Relaxed structures from a DFT study of AlMe2Cl adsorbed on 4H-SiC(000-1), with one H on each top C atom

They can include metastable forms and reference structures, such as a clean host or a free molecule. Learned potentials proposed many of the starting structures, and made any amorphous part.

A slab (AlC50ClH30Si48), relaxed in r2SCAN+rVV10 with the first 36 atoms held:
130
Lattice="10.6518 0 0 -5.3259 9.2248 0 0 0 32" pbc="T T F"
H 0 0 5
H 5.326 0 5
H 2.663 1.537 5
H 7.989 1.537 5
H 0 3.075 5
H 5.326 3.075 5
H -2.663 4.612 5
H 2.663 4.612 5
H 0 6.15 5
H 5.326 6.15 5
H -2.663 7.687 5
H 2.663 7.687 5
Si 0 0 6.491
Si 5.326 0 6.491
Si 2.663 1.537 6.491
Si 7.989 1.537 6.491
Si 0 3.075 6.491
Si 5.326 3.075 6.491
Si -2.663 4.612 6.491
Si 2.663 4.612 6.491
Si 0 6.15 6.491
Si 5.326 6.15 6.491
Si -2.663 7.687 6.491
Si 2.663 7.687 6.491
C 3.551 0 7.114
C 8.877 0 7.114
C 0.888 1.537 7.114
C 6.213 1.537 7.114
C -1.775 3.075 7.114
C 3.551 3.075 7.114
C 0.888 4.612 7.114
C 6.213 4.612 7.114
C -1.775 6.15 7.114
C 3.551 6.15 7.114
C -4.438 7.687 7.114
C 0.888 7.687 7.114
Si 3.551 0 9.005
Si 8.877 0 9.005
Si 0.888 1.537 9.005
Si 6.213 1.537 9.005
Si -1.775 3.075 9.005
Si 3.551 3.075 9.005
Si 0.888 4.612 9.005
Si 6.213 4.612 9.005
Si -1.775 6.15 9.005
Si 3.55 6.15 9.005
Si -4.438 7.687 9.005
Si 0.888 7.687 9.005
C 0 0 9.64
C 5.326 0 9.639
C 2.663 1.537 9.639
C 7.989 1.537 9.64
C 0 3.074 9.639
C 5.326 3.075 9.64
C -2.663 4.612 9.639
C 2.663 4.612 9.639
C 0 6.15 9.639
C 5.326 6.15 9.639
C -2.663 7.687 9.639
C 2.663 7.687 9.64
Si 0.001 -0.001 11.523
Si 5.326 0 11.523
Si 2.663 1.538 11.523
Si 7.988 1.537 11.523
Si 0 3.075 11.523
Si 5.326 3.075 11.524
Si -2.664 4.612 11.522
Si 2.663 4.612 11.523
Si 5.326 6.149 11.522
Si 0 6.15 11.521
Si -2.663 7.687 11.523
Si 2.662 7.687 11.523
C 1.775 0 12.154
C 7.101 0 12.154
C -0.888 1.536 12.154
C 4.438 1.537 12.154
C 1.776 3.075 12.153
C 7.101 3.075 12.154
C -0.888 4.613 12.151
C 4.438 4.612 12.154
C -3.551 6.149 12.152
C 1.775 6.149 12.152
C -0.887 7.687 12.152
C 4.438 7.687 12.152
Si -0.891 1.543 14.043
Si 4.438 1.537 14.046
Si 1.776 3.075 14.044
Si 7.1 3.076 14.045
Si -0.889 4.615 14.041
Si 4.438 4.612 14.046
Si 1.774 6.149 14.043
Si -3.549 6.151 14.043
Si -0.888 7.687 14.044
Si 4.435 7.682 14.041
Si -3.542 9.223 14.045
Si 1.773 9.224 14.046
C 0.001 0.001 14.635
C 5.325 -0.001 14.642
C 2.663 1.538 14.643
C 7.988 1.538 14.642
C -0.001 3.077 14.634
C 5.326 3.075 14.642
C -2.663 4.612 14.64
C 2.663 4.613 14.642
C 0 6.149 14.64
C 5.327 6.15 14.642
C -2.662 7.685 14.637
C 2.662 7.686 14.639
H 2.673 1.53 15.744
H 7.984 1.543 15.744
H -0.003 3.089 15.732
H 5.325 3.074 15.743
H -2.662 4.618 15.741
H 2.662 4.615 15.743
H -0.002 6.149 15.741
H 5.332 6.151 15.743
H -2.663 7.688 15.737
H 2.659 7.681 15.739
H -0.008 9.222 15.744
H 5.311 9.183 15.74
H 4.191 7.72 17.746
H 3.158 9.156 17.713
H 1.135 2.991 17.781
H -0.624 3.019 17.996
Al 0.267 0.604 18.135
C 4.019 8.697 18.204
Cl -3.171 8.867 18.227
C 0.301 2.535 18.319
H 3.734 8.516 19.246
H 0.44 2.782 19.378

A slab (AlC50ClH30Si48), relaxed in r2SCAN+rVV10 with the first 36 atoms held:
130
Lattice="10.6518 0 0 -5.3259 9.2248 0 0 0 32" pbc="T T F"
H 0 0 5
H 5.326 0 5
H 2.663 1.537 5
H 7.989 1.537 5
H 0 3.075 5
H 5.326 3.075 5
H -2.663 4.612 5
H 2.663 4.612 5
H 0 6.15 5
H 5.326 6.15 5
H -2.663 7.687 5
H 2.663 7.687 5
Si 0 0 6.491
Si 5.326 0 6.491
Si 2.663 1.537 6.491
Si 7.989 1.537 6.491
Si 0 3.075 6.491
Si 5.326 3.075 6.491
Si -2.663 4.612 6.491
Si 2.663 4.612 6.491
Si 0 6.15 6.491
Si 5.326 6.15 6.491
Si -2.663 7.687 6.491
Si 2.663 7.687 6.491
C 3.551 0 7.114
C 8.877 0 7.114
C 0.888 1.537 7.114
C 6.213 1.537 7.114
C -1.775 3.075 7.114
C 3.551 3.075 7.114
C 0.888 4.612 7.114
C 6.213 4.612 7.114
C -1.775 6.15 7.114
C 3.551 6.15 7.114
C -4.438 7.687 7.114
C 0.888 7.687 7.114
Si 3.551 0 9.005
Si 8.877 0 9.005
Si 0.888 1.537 9.005
Si 6.214 1.537 9.005
Si -1.775 3.075 9.005
Si 3.551 3.075 9.005
Si 0.888 4.612 9.005
Si 6.214 4.612 9.005
Si -1.775 6.15 9.005
Si 3.551 6.15 9.005
Si -4.438 7.687 9.005
Si 0.888 7.687 9.005
C 0 0 9.64
C 5.326 0 9.639
C 2.663 1.537 9.64
C 7.989 1.537 9.64
C 0 3.075 9.639
C 5.326 3.075 9.639
C -2.663 4.612 9.639
C 2.663 4.612 9.639
C 0 6.15 9.639
C 5.326 6.15 9.639
C -2.663 7.687 9.639
C 2.663 7.687 9.639
Si -0.001 0 11.523
Si 5.327 0 11.522
Si 2.664 1.538 11.523
Si 7.989 1.538 11.523
Si 0 3.075 11.523
Si 5.327 3.075 11.522
Si -2.662 4.612 11.523
Si 2.663 4.612 11.522
Si 0.001 6.149 11.523
Si 5.326 6.15 11.523
Si -2.663 7.687 11.522
Si 2.663 7.687 11.523
C 1.775 0 12.154
C 7.102 0 12.154
C -0.887 1.537 12.154
C 4.439 1.537 12.153
C 1.775 3.075 12.152
C 7.101 3.075 12.153
C -0.887 4.612 12.153
C 4.438 4.611 12.151
C 1.776 6.15 12.152
C -3.55 6.15 12.153
C -0.887 7.687 12.152
C 4.438 7.688 12.153
Si 1.773 0.007 14.043
Si 7.102 0 14.045
Si -0.888 1.54 14.046
Si 4.439 1.538 14.044
Si 1.775 3.077 14.043
Si 7.102 3.075 14.045
Si -0.887 4.613 14.046
Si 4.437 4.61 14.041
Si 1.775 6.149 14.044
Si 7.099 6.142 14.043
Si -0.879 7.685 14.041
Si 4.438 7.686 14.044
C 0 0 14.643
C 5.326 -0.001 14.641
C 2.664 1.54 14.638
C 7.989 1.537 14.642
C 0 3.075 14.642
C 5.326 3.075 14.641
C -2.663 4.611 14.641
C 2.664 4.612 14.64
C 0.002 6.149 14.639
C 5.325 6.148 14.634
C -2.663 7.687 14.633
C 2.663 7.687 14.642
H -0.003 0.005 15.745
H 2.665 1.548 15.737
H 7.989 1.539 15.743
H -0.001 3.081 15.743
H 5.325 3.076 15.742
H -2.655 4.611 15.742
H 2.664 4.613 15.741
H 5.318 6.139 15.733
H -0.005 6.15 15.739
H -2.623 7.703 15.738
H 2.66 7.684 15.743
H 0.005 9.218 15.742
H 3.59 0.296 17.632
H 4.956 7.369 17.749
H 1.895 0.754 17.858
H 5.581 5.73 18
Al -3.155 7.444 18.12
C 2.686 0.087 18.208
Cl -1.588 6.016 18.208
C 5.686 6.774 18.302
H 2.901 0.36 19.247
H 5.398 6.83 19.359

The free adsorbate (AlC2ClH6), relaxed in r2SCAN+rVV10:
10
AlC2ClH6
Al 0.305 -0.512 0.01
C 1.353 1.116 -0.064
H 0.867 1.892 -0.661
H 2.354 0.949 -0.466
H 1.479 1.53 0.942
C -1.629 -0.627 0.023
H -1.982 -1.098 0.945
H -1.991 -1.256 -0.796
H -2.114 0.347 -0.061
Cl 1.357 -2.34 0.128
